Relaxed structures: R-3m KLaO2(10-14) on I4/mmm Sr2TiO4(001)

1 cell of KLaO2(10-14) on 2 of Sr2TiO4(001), with [1-210] along [010]; the film is strained by +4.8% and +3.5% in the plane and −2.7% along its normal. The learned potential PET-MAD placed the film on the substrate, for up to three pairs of terminations. DFT then relaxed up to 6 Å on each side of the interface, with the rest of the substrate held and the rest of the film rigid, and the same atoms of each slab alone.

The interface (7 K, 7 La, 38 O, 12 Sr and 6 Ti atoms), relaxed in r2SCAN+rVV10:
70
Lattice="3.8813 0 0 0 7.7626 0 0 0 48" pbc="T T F"
O 3.874 3.88 6.814
O 3.874 7.762 6.814
Sr 1.946 1.946 6.98
Sr 1.946 5.828 6.98
Ti 0.002 0.004 8.754
O 1.937 0.001 8.767
O 3.878 1.942 8.766
Ti 0.002 3.885 8.754
O 1.937 3.882 8.767
O 3.878 5.823 8.766
Sr 1.942 1.944 10.612
Sr 1.942 5.825 10.612
O 3.876 0.001 10.767
O 3.876 3.882 10.767
O 1.941 1.941 13.08
O 1.941 5.822 13.08
Sr 0 0 13.239
Sr 0 3.881 13.239
O 1.941 0 15.069
O 0 1.941 15.069
Ti 1.941 1.941 15.069
O 1.941 3.881 15.069
O 0 5.822 15.069
Ti 1.941 5.822 15.069
Sr 0 0 16.9
Sr 0 3.881 16.9
O 1.941 1.941 17.059
O 1.941 5.822 17.059
O 0.002 0.005 19.352
O 0.002 3.878 19.373
Sr 1.941 1.905 19.528
Sr 1.941 5.851 19.528
Ti 0.001 3.881 21.313
O 0.002 5.813 21.347
O 1.942 7.757 21.339
O 0.002 1.949 21.365
O 1.943 3.882 21.37
Ti 0.001 7.752 21.379
Sr 1.942 1.927 23.182
Sr 1.942 5.816 23.227
O 0.002 7.745 23.294
O 0.002 3.91 23.369
O 1.943 2.295 25.652
K 0.009 0.036 25.84
La 0.002 3.791 25.765
O 1.943 5.463 25.823
O 0.003 4.172 28.156
K 1.942 1.858 28.335
La 1.944 5.736 28.284
O 0.003 7.314 28.478
O 1.945 6.005 30.694
K 0.001 3.718 30.866
La 0.003 7.595 30.861
O 1.941 1.425 31.029
O 0.005 0.133 33.258
La 1.944 1.723 33.425
K 1.942 5.609 33.43
O 0 3.316 33.593
O 1.945 2.024 35.822
La 0.003 3.614 35.99
K 0.001 7.5 35.995
O 1.941 5.207 36.158
O 0.003 3.88 38.392
K 1.941 1.616 38.523
La 1.941 5.445 38.586
O 0 7.071 38.757
O 1.939 5.726 40.894
La 0.003 7.407 41.037
O 1.935 1.051 41.098
K 0.005 3.43 41.185

The strained slab of R-3m KLaO2(10-14) alone (7 K, 7 La and 14 O atoms), relaxed in r2SCAN+rVV10:
28
Lattice="3.8813 0 0 0 7.7626 0 0 0 28.8" pbc="T T F"
O 1.946 2.374 6.726
K 0.005 7.754 6.658
La 0.006 3.786 6.791
O 1.946 5.448 6.915
O 0.006 4.11 9.065
La 1.946 5.742 9.237
K 1.946 1.823 9.305
O 0.007 7.306 9.417
O 1.949 5.985 11.664
K 0.005 3.698 11.837
La 0.007 7.575 11.832
O 1.944 1.405 12
O 0.008 0.113 14.228
La 1.947 1.703 14.396
K 1.945 5.589 14.401
O 0.003 3.296 14.564
O 1.949 2.004 16.793
La 0.007 3.594 16.96
K 0.005 7.48 16.965
O 1.944 5.187 17.128
O 0.006 3.86 19.363
K 1.944 1.596 19.494
La 1.944 5.425 19.556
O 0.003 7.052 19.728
O 1.942 5.706 21.865
La 0.006 7.387 22.007
O 1.938 1.031 22.068
K 0.009 3.41 22.155
